Relaxed crystal structures

Rh5In6 (Immm), relaxed in r2SCAN:
{"group": "Immm", "cell": {"a": 4.544, "b": 6.259, "c": 13.631}, "sites": [["Rh", "2a", 0, 0, 0], ["Rh", "4i", 0, 0, 0.3291], ["Rh", "4j", 0.5, 0, 0.163], ["In", "4h", 0, 0.2389, 0.5], ["In", "8l", 0, 0.2558, 0.1633]]}

BiRh4Te7 (R3), relaxed in r2SCAN:
{"group": "R3", "cell": {"a": 9.255, "c": 11.181}, "sites": [["Rh", "3a", 0, 0, 0], ["Rh", "9b", 0.5022, 0.0047, -0.0015], ["Bi", "3a", 0, 0, 0.3658], ["Te", "3a", 0, 0, 0.6272], ["Te", "9b", 0.2554, 0.0082, 0.8767], ["Te", "9b", 0.7433, 0.9916, 0.1218]]}

BiRh2Te3 (P21), relaxed in r2SCAN:
{"group": "P2_1", "cell": {"a": 6.532, "b": 6.54, "c": 6.534, "beta": 91.13}, "sites": [["Rh", "2a", 0.0056, 0.0054, 0.7493], ["Rh", "2a", 0.5001, 0.5, 0.743], ["Bi", "2a", 0.3685, 0.3716, 0.1161], ["Te", "2a", 0.1315, 0.6338, 0.6216], ["Te", "2a", 0.6262, 0.631, 0.3796], ["Te", "2a", 0.8676, 0.3729, 0.8774]]}

BiRh2Te3 (Pc), relaxed in PBEsol:
{"group": "Pc", "cell": {"a": 6.466, "b": 6.47, "c": 6.467, "beta": 91.2}, "sites": [["Rh", "2a", 0, 0.75, 0], ["Rh", "2a", 0.5093, 0.258, -0.0063], ["Bi", "2a", 0.374, 0.1173, 0.3614], ["Te", "2a", 0.6345, 0.3782, 0.6282], ["Te", "2a", 0.1389, 0.3849, 0.8678], ["Te", "2a", 0.8729, 0.8794, 0.6264]]}

BiRh2Te3 (Pc), relaxed in r2SCAN:
{"group": "Pc", "cell": {"a": 6.531, "b": 6.539, "c": 6.539, "beta": 91.14}, "sites": [["Rh", "2a", 0, 0.7506, 0], ["Rh", "2a", 0.5076, 0.2564, -0.0049], ["Bi", "2a", 0.3752, 0.1191, 0.3643], ["Te", "2a", 0.6324, 0.3774, 0.6283], ["Te", "2a", 0.1372, 0.3828, 0.8695], ["Te", "2a", 0.874, 0.8778, 0.625]]}

Rh2SbTe3 (Pc), relaxed in r2SCAN:
{"group": "Pc", "cell": {"a": 6.47, "b": 6.479, "c": 6.474, "beta": 90.03}, "sites": [["Rh", "2a", 0, 0.7518, 0], ["Rh", "2a", 0.4969, 0.2462, 0.0044], ["Sb", "2a", 0.3714, 0.1208, 0.3739], ["Te", "2a", 0.6232, 0.3763, 0.6296], ["Te", "2a", 0.1319, 0.3806, 0.8704], ["Te", "2a", 0.8687, 0.8791, 0.6293]]}

BiRh2Te3 (Pm), relaxed in r2SCAN:
{"group": "Pm", "cell": {"a": 5.475, "b": 4.106, "c": 6.498, "beta": 88.2}, "sites": [["Rh", "1a", 0, 0, 0], ["Rh", "1b", 0.5109, 0.5, 0.5089], ["Bi", "1a", 0.2298, 0, 0.3698], ["Te", "1a", 0.7846, 0, 0.6376], ["Te", "1b", 0.2814, 0.5, 0.8718], ["Te", "1b", 0.7246, 0.5, 0.1389]]}

BiRh2Te3 (P21/m), relaxed in r2SCAN:
{"group": "P2_1/m", "cell": {"a": 13.394, "b": 4.023, "c": 5.598, "beta": 86.61}, "sites": [["Rh", "2e", 0.1343, 0.25, 0.9549], ["Rh", "2e", 0.6298, 0.25, 0.5408], ["Bi", "2e", 0.3076, 0.25, 0.178], ["Te", "2e", 0.8083, 0.25, 0.3278], ["Te", "2e", 0.9447, 0.25, 0.7828], ["Te", "2e", 0.4401, 0.25, 0.7167]]}

BiRh2Te3 (Pc), relaxed in r2SCAN:
{"group": "Pc", "cell": {"a": 6.813, "b": 6.515, "c": 6.845, "beta": 106.13}, "sites": [["Rh", "2a", 0, 0.7431, 0], ["Rh", "2a", 0.5094, 0.7487, 0.5055], ["Bi", "2a", 0.1139, 0.1146, 0.8891], ["Te", "2a", 0.6168, 0.1166, 0.3939], ["Te", "2a", 0.8982, 0.3813, 0.1126], ["Te", "2a", 0.3906, 0.3844, 0.6141]]}
